Relaxed structures: Fm-3m NbN(100) on Pm-3m TiRu(110)

4 cells of NbN(100) on 3 of TiRu(110), with [001] along [1-10]; the film is strained by +4.3% and −1.6% in the plane and −0.2% along its normal. The learned potential PET-MAD placed the film on the substrate, for up to three pairs of terminations. DFT then relaxed up to 6 Å on each side of the interface, with the rest of the substrate held and the rest of the film rigid, and the same atoms of each slab alone.

The interface (24 N, 24 Nb, 18 Ru and 18 Ti atoms), relaxed in r2SCAN+rVV10:
84
Lattice="0 4.3326 0 -9.1908 0 0 0 0 38.4" pbc="T T F"
Ti -9.185 2.167 7.053
Ti -6.122 2.167 7.053
Ti -3.058 2.167 7.053
Ru -7.65 4.33 7.22
Ru -4.587 4.33 7.22
Ru -1.523 4.33 7.22
Ru -7.656 2.165 9.248
Ru -4.593 2.165 9.248
Ru -1.529 2.165 9.248
Ti -9.187 4.332 9.181
Ti -6.123 4.332 9.181
Ti -3.059 4.332 9.181
Ti -6.129 2.166 11.393
Ti -3.065 2.166 11.393
Ti -0.002 2.166 11.393
Ru -7.658 4.332 11.418
Ru -4.594 4.332 11.418
Ru -1.531 4.332 11.418
Ru -7.642 2.166 13.526
Ru -1.558 2.166 13.55
Ti -0.002 4.332 13.501
Ru -4.59 2.166 13.611
Ti -6.111 4.332 13.576
Ti -3.081 4.332 13.604
Ti -0.012 2.166 15.564
Ru -7.635 4.332 15.618
Ru -1.556 4.332 15.692
Ti -6.085 2.166 15.765
Ti -3.073 2.166 15.853
Ru -4.596 4.332 15.865
Ti -9.158 4.332 17.615
Ru -7.719 2.166 17.66
Ru -1.441 2.166 17.792
Ti -6.341 4.332 18.095
Ti -2.936 4.332 18.085
Ru -4.651 2.165 18.231
Nb -7.409 2.166 20.078
Nb -2.516 2.165 20.22
N -6.896 4.331 20.211
N -2.639 4.332 20.211
Nb -0.576 4.331 20.276
N -4.744 2.166 20.363
Nb -4.761 4.332 20.379
N -0.208 2.166 20.515
N -7.147 2.165 22.382
N -2.573 2.165 22.436
Nb -6.926 4.332 22.467
N -4.636 4.332 22.494
Nb -2.362 4.332 22.47
N -0.015 4.331 22.481
Nb -4.934 2.166 22.607
Nb -0.315 2.166 22.629
N -2.654 0.001 24.628
Nb -6.861 2.162 24.62
Nb -2.25 2.167 24.638
Nb -4.953 0.002 24.679
N -9.137 2.164 24.728
N -4.544 2.168 24.688
N -7.258 4.329 24.653
Nb -0.358 4.329 24.679
Nb -7.041 0 26.819
N -4.743 0 26.819
Nb -2.445 0 26.819
N -0.148 0 26.819
N -7.041 2.166 26.819
Nb -4.743 2.166 26.819
N -2.445 2.166 26.819
Nb -0.148 2.166 26.819
N -7.02 0.002 28.975
N -2.424 0.002 28.975
N -4.722 2.168 28.975
N -0.127 2.168 28.975
Nb -4.721 0.004 29.152
Nb -0.126 0.004 29.152
Nb -7.019 2.17 29.152
Nb -2.423 2.17 29.152
Nb -7.035 0.006 31.067
Nb -2.44 0.006 31.067
Nb -4.738 2.172 31.067
Nb -0.142 2.172 31.067
N -4.736 0.005 31.344
N -0.141 0.005 31.344
N -7.034 2.171 31.344
N -2.439 2.171 31.344

The strained slab of Fm-3m NbN(100) alone (24 N and 24 Nb atoms), relaxed in r2SCAN+rVV10:
48
Lattice="0 4.3326 0 -9.1908 0 0 0 0 25.6" pbc="T T F"
N -4.622 2.155 7.234
N -0.024 2.155 7.23
N -6.989 4.321 7.19
N -2.392 4.321 7.193
Nb -6.851 2.155 7.466
Nb -2.251 2.155 7.467
Nb -4.813 4.322 7.483
Nb -0.214 4.322 7.482
Nb -6.733 4.321 9.45
N -7.051 2.155 9.518
Nb -4.756 2.155 9.524
N -2.455 2.154 9.52
Nb -0.16 2.155 9.521
N -8.982 4.321 9.497
N -4.386 4.321 9.498
Nb -2.136 4.32 9.452
Nb -4.757 4.321 11.642
Nb -0.159 4.319 11.642
N -9.007 2.153 11.683
Nb -6.723 2.152 11.717
N -4.412 2.154 11.685
Nb -2.125 2.153 11.719
N -7 4.318 11.655
N -2.404 4.319 11.657
N -7.043 2.152 13.835
Nb -4.745 2.152 13.835
N -2.448 2.152 13.835
Nb -0.15 2.152 13.835
Nb -7.043 4.318 13.835
N -4.745 4.318 13.835
Nb -2.448 4.318 13.835
N -0.15 4.318 13.835
N -4.724 2.154 15.991
N -0.129 2.154 15.991
N -7.022 4.321 15.991
N -2.427 4.321 15.991
Nb -7.021 2.156 16.168
Nb -2.425 2.156 16.168
Nb -4.723 4.322 16.168
Nb -0.128 4.322 16.168
Nb -4.74 2.158 18.082
Nb -0.145 2.158 18.082
Nb -7.038 4.324 18.082
Nb -2.442 4.324 18.082
N -7.036 2.157 18.36
N -2.441 2.157 18.36
N -4.738 4.324 18.36
N -0.143 4.324 18.36
